Relaxed structures from a DFT study of C on O's site next to C on O's site in Ga2O3 (C2/m); at a 3-fold site of O

They can include metastable forms, forms that only their symmetry keeps from distorting, and reference structures, such as a clean host or a free molecule. Many lattices were held, and may come from another functional. Learned potentials proposed many of the starting structures, and made any amorphous part.

A supercell with the defect (2 C, 32 Ga and 46 O atoms, charge -1, net moment 1 μB), relaxed in r2SCAN:
80
Lattice="-7.5171 -1.5199 5.6388 -6.1283 7.5996 -0.0022 -4.7395 -7.5996 -5.6432" pbc="T T T"
O -8.834 -3.032 -5.3
Ga -6.941 -6.059 -4.585
Ga -6.937 -3.032 -4.59
O -5.039 -6.052 -4.273
O -11.144 -1.516 -4.312
Ga -10.161 -3.041 -3.989
Ga -10.179 0.024 -4
Ga -4.028 -4.552 -3.949
O -7.254 -7.566 -3.415
O -7.293 -4.535 -3.42
O -7.297 -1.524 -3.42
O -9.742 -6.113 -2.233
O -9.722 -3.042 -2.215
O -3.517 -1.503 -2.192
O -9.751 0.032 -2.228
O -9.67 3.045 -2.188
Ga -12.963 -3.039 -1.66
Ga -6.819 1.501 -1.677
Ga -6.855 -4.506 -1.625
Ga -6.839 -1.552 -1.626
Ga -12.943 0.031 -1.643
O -11.974 -1.517 -1.376
O -5.807 -0.005 -1.409
O -11.967 1.551 -1.365
O -5.842 3.041 -1.382
O -11.981 -4.564 -1.337
Ga -10.056 -7.621 -1.063
Ga -10.077 -4.586 -1.07
Ga -10.075 -1.497 -1.066
Ga -3.937 -3.028 -1.016
Ga -3.902 0.008 -1.029
Ga -10.053 1.531 -1.022
C -5.904 -3.034 -0.701
O -8.277 -4.717 -0.423
O -8.268 -1.382 -0.432
O -14.302 -0.037 -0.362
O -1.993 0.049 -0.354
O -8.13 1.502 -0.364
O -14.291 -3.048 -0.349
O -8.174 4.566 -0.349
O -10.211 -3.046 0.343
O -16.355 -1.545 0.339
O -10.264 -6.129 0.35
O -3.98 -1.363 0.419
O -10.255 0.018 0.358
O -4.083 1.557 0.356
O -10.116 2.902 0.425
C -6.353 -3.046 0.698
Ga -8.319 -3.052 1.011
Ga -14.456 -1.53 1.05
Ga -8.332 -0.012 1.015
Ga -14.483 1.512 1.022
Ga -8.31 3.017 1.06
Ga -8.308 6.105 1.064
O -12.543 -1.521 1.375
O -6.418 -0.032 1.358
O -12.578 1.525 1.403
O -6.411 3.036 1.37
O -12.552 -4.539 1.473
Ga -5.402 -1.574 1.62
Ga -5.442 1.489 1.637
Ga -11.546 3.071 1.62
Ga -11.512 -3.021 1.678
Ga -11.565 0.019 1.67
O -8.74 -4.576 2.188
O -8.715 -1.526 2.182
O -14.837 -0.013 2.193
O -8.634 1.488 2.222
O -8.663 4.562 2.209
O -11.066 0.012 3.44
O -11.088 3.044 3.414
O -11.092 6.054 3.414
Ga -8.228 -1.528 3.944
Ga -8.206 1.495 3.994
Ga -14.39 3.021 3.954
O -13.35 4.538 4.16
O -7.218 -0.028 4.269
Ga -11.446 1.53 4.583
Ga -11.448 4.551 4.583
O -9.548 1.545 5.294

A supercell with the defect (2 C, 32 Ga and 46 O atoms, charge -1, net moment 1 μB), relaxed in HSE06:
80
Lattice="-7.5171 -1.5199 5.6388 -6.1283 7.5996 -0.0022 -4.7395 -7.5996 -5.6432" pbc="T T T"
O -8.832 -3.032 -5.29
Ga -6.938 -6.06 -4.584
Ga -6.933 -3.032 -4.588
O -5.034 -6.056 -4.279
O -11.144 -1.517 -4.312
Ga -4.035 -4.556 -3.956
Ga -10.169 -3.04 -3.992
Ga -10.185 0.021 -4.002
O -7.232 -7.566 -3.412
O -7.264 -4.534 -3.417
O -7.267 -1.526 -3.418
O -9.765 -6.113 -2.235
O -9.741 -3.042 -2.219
O -3.544 -1.503 -2.198
O -9.773 0.032 -2.231
O -9.698 3.043 -2.195
Ga -12.956 -3.039 -1.657
Ga -6.815 1.503 -1.675
Ga -6.852 -4.513 -1.619
Ga -6.837 -1.546 -1.622
Ga -12.937 0.027 -1.641
O -11.975 -1.519 -1.371
O -5.813 -0.001 -1.402
O -11.972 1.546 -1.358
O -5.848 3.042 -1.376
O -11.98 -4.563 -1.338
Ga -10.058 -7.62 -1.064
Ga -10.075 -4.585 -1.073
Ga -10.074 -1.497 -1.068
Ga -3.939 -3.03 -1.026
Ga -3.907 0.007 -1.029
Ga -10.056 1.531 -1.022
C -5.902 -3.034 -0.698
O -8.279 -4.723 -0.433
O -14.293 -3.048 -0.36
O -8.271 -1.375 -0.441
O -14.304 -0.04 -0.374
O -1.998 0.052 -0.365
O -8.133 1.504 -0.375
O -8.182 4.566 -0.361
O -16.353 -1.547 0.35
O -10.258 -6.131 0.361
O -10.203 -3.047 0.354
O -3.977 -1.356 0.429
O -10.252 0.016 0.368
O -4.081 1.56 0.367
O -10.114 2.895 0.436
C -6.355 -3.046 0.694
Ga -8.318 -3.05 1.022
Ga -8.329 -0.011 1.016
Ga -14.478 1.513 1.023
Ga -14.453 -1.53 1.051
Ga -8.311 3.016 1.062
Ga -8.31 6.105 1.067
O -12.537 -1.522 1.369
O -6.413 -0.026 1.353
O -12.572 1.521 1.396
O -6.41 3.038 1.363
O -12.542 -4.541 1.452
Ga -5.405 -1.567 1.615
Ga -5.448 1.493 1.634
Ga -11.548 3.065 1.616
Ga -11.52 -3.023 1.672
Ga -11.57 0.016 1.668
O -8.712 -4.577 2.194
O -8.688 -1.523 2.188
O -14.81 -0.012 2.193
O -8.612 1.488 2.225
O -8.643 4.562 2.212
O -11.091 0.012 3.439
O -11.117 3.046 3.412
O -11.122 6.053 3.411
Ga -8.222 -1.524 3.951
Ga -8.199 1.498 3.996
Ga -14.382 3.023 3.961
O -13.36 4.541 4.179
O -7.222 -0.024 4.277
Ga -11.449 1.53 4.581
Ga -11.452 4.552 4.582
O -9.549 1.547 5.283

A supercell with the defect (2 C, 32 Ga and 46 O atoms, charge -1, net moment 1 μB), relaxed in PBEsol:
80
Lattice="-7.5171 -1.5199 5.6388 -6.1283 7.5996 -0.0022 -4.7395 -7.5996 -5.6432" pbc="T T T"
O -8.834 -3.032 -5.301
Ga -6.939 -6.059 -4.582
Ga -6.933 -3.032 -4.589
O -5.036 -6.052 -4.274
O -11.142 -1.516 -4.317
Ga -10.163 -3.041 -3.988
Ga -10.181 0.023 -3.999
Ga -4.026 -4.553 -3.948
O -7.258 -7.566 -3.414
O -7.297 -4.534 -3.42
O -7.3 -1.526 -3.421
O -9.738 -6.113 -2.234
O -9.717 -3.042 -2.216
O -3.508 -1.502 -2.192
O -9.747 0.031 -2.229
O -9.661 3.044 -2.19
Ga -12.961 -3.039 -1.661
Ga -6.819 1.502 -1.678
Ga -6.853 -4.504 -1.628
Ga -6.838 -1.552 -1.629
Ga -12.94 0.032 -1.643
O -11.974 -1.517 -1.377
O -5.809 -0.005 -1.412
O -11.967 1.553 -1.365
O -5.847 3.042 -1.381
O -11.982 -4.564 -1.333
Ga -10.057 -7.62 -1.065
Ga -10.076 -4.585 -1.073
Ga -10.074 -1.499 -1.067
Ga -3.945 -3.028 -1.022
Ga -3.905 0.007 -1.03
Ga -10.053 1.532 -1.025
C -5.906 -3.034 -0.701
O -8.274 -4.716 -0.424
O -8.266 -1.383 -0.431
O -14.3 -0.036 -0.363
O -1.994 0.049 -0.353
O -8.13 1.502 -0.364
O -14.29 -3.048 -0.349
O -8.177 4.566 -0.349
O -10.263 -6.129 0.348
O -10.208 -3.047 0.343
O -16.354 -1.545 0.339
O -3.982 -1.364 0.42
O -10.255 0.017 0.357
O -4.085 1.556 0.356
O -10.119 2.903 0.425
C -6.351 -3.046 0.697
Ga -8.312 -3.052 1.017
Ga -8.332 -0.012 1.019
Ga -14.48 1.513 1.024
Ga -14.453 -1.53 1.053
Ga -8.311 3.018 1.061
Ga -8.309 6.105 1.066
O -12.538 -1.522 1.375
O -6.418 -0.033 1.358
O -12.576 1.525 1.406
O -6.411 3.036 1.371
O -12.549 -4.539 1.481
Ga -5.404 -1.576 1.623
Ga -5.445 1.488 1.637
Ga -11.547 3.072 1.623
Ga -11.509 -3.022 1.68
Ga -11.566 0.018 1.671
O -8.748 -4.577 2.188
O -8.724 -1.525 2.183
O -14.84 -0.013 2.192
O -8.638 1.489 2.222
O -8.668 4.562 2.209
O -11.063 0.013 3.441
O -11.085 3.045 3.414
O -11.089 6.053 3.414
Ga -8.23 -1.527 3.944
Ga -8.204 1.496 3.993
Ga -14.393 3.021 3.953
O -13.353 4.539 4.152
O -7.221 -0.028 4.27
Ga -11.45 1.53 4.58
Ga -11.452 4.551 4.583
O -9.547 1.545 5.293

A supercell with the defect (2 C, 32 Ga and 46 O atoms, charge -1, net moment 1 μB), relaxed in RPBE:
80
Lattice="-7.5171 -1.5199 5.6388 -6.1283 7.5996 -0.0022 -4.7395 -7.5996 -5.6432" pbc="T T T"
O -8.846 -3.032 -5.317
Ga -6.949 -6.057 -4.573
Ga -6.944 -3.031 -4.581
O -5.043 -6.046 -4.258
O -11.143 -1.516 -4.317
Ga -10.155 -3.042 -3.987
Ga -10.175 0.027 -3.999
Ga -4.018 -4.547 -3.94
O -7.305 -7.564 -3.406
O -7.353 -4.532 -3.415
O -7.355 -1.525 -3.413
O -9.691 -6.115 -2.241
O -9.673 -3.042 -2.222
O -3.462 -1.505 -2.191
O -9.699 0.031 -2.237
O -9.61 3.049 -2.19
Ga -12.969 -3.037 -1.663
Ga -6.824 1.498 -1.68
Ga -6.856 -4.492 -1.634
Ga -6.84 -1.56 -1.634
Ga -12.945 0.04 -1.644
O -11.969 -1.513 -1.397
O -5.8 -0.01 -1.43
O -11.958 1.562 -1.381
O -5.84 3.041 -1.392
O -11.981 -4.564 -1.333
Ga -10.047 -7.622 -1.074
Ga -10.071 -4.585 -1.08
Ga -10.069 -1.5 -1.075
Ga -3.944 -3.028 -1.019
Ga -3.894 0.008 -1.037
Ga -10.042 1.533 -1.035
C -5.904 -3.033 -0.702
O -8.268 -4.712 -0.415
O -8.26 -1.388 -0.421
O -14.279 -3.048 -0.333
O -14.29 -0.034 -0.348
O -1.979 0.048 -0.34
O -8.117 1.501 -0.35
O -8.162 4.568 -0.335
O -10.277 -6.127 0.336
O -10.223 -3.048 0.329
O -16.365 -1.546 0.324
O -10.268 0.018 0.343
O -4.095 1.554 0.342
O -3.989 -1.368 0.411
O -10.125 2.908 0.415
C -6.353 -3.047 0.697
Ga -8.313 -3.052 1.016
Ga -8.343 -0.013 1.028
Ga -14.491 1.512 1.031
Ga -14.462 -1.531 1.063
Ga -8.316 3.019 1.068
Ga -8.314 6.105 1.075
O -12.545 -1.521 1.385
O -6.426 -0.042 1.374
O -12.585 1.529 1.423
O -6.416 3.033 1.39
O -12.566 -4.535 1.53
Ga -5.401 -1.588 1.629
Ga -5.44 1.48 1.638
Ga -11.545 3.08 1.627
Ga -11.5 -3.02 1.687
Ga -11.561 0.021 1.673
O -8.795 -4.576 2.187
O -8.775 -1.529 2.184
O -14.89 -0.013 2.2
O -8.685 1.488 2.23
O -8.712 4.562 2.216
O -11.012 0.013 3.433
O -11.03 3.044 3.407
O -11.032 6.052 3.408
Ga -8.238 -1.532 3.936
Ga -14.403 3.02 3.946
Ga -8.21 1.493 3.993
O -13.337 4.535 4.103
O -7.213 -0.033 4.254
Ga -11.44 1.53 4.569
Ga -11.441 4.55 4.575
O -9.537 1.546 5.308
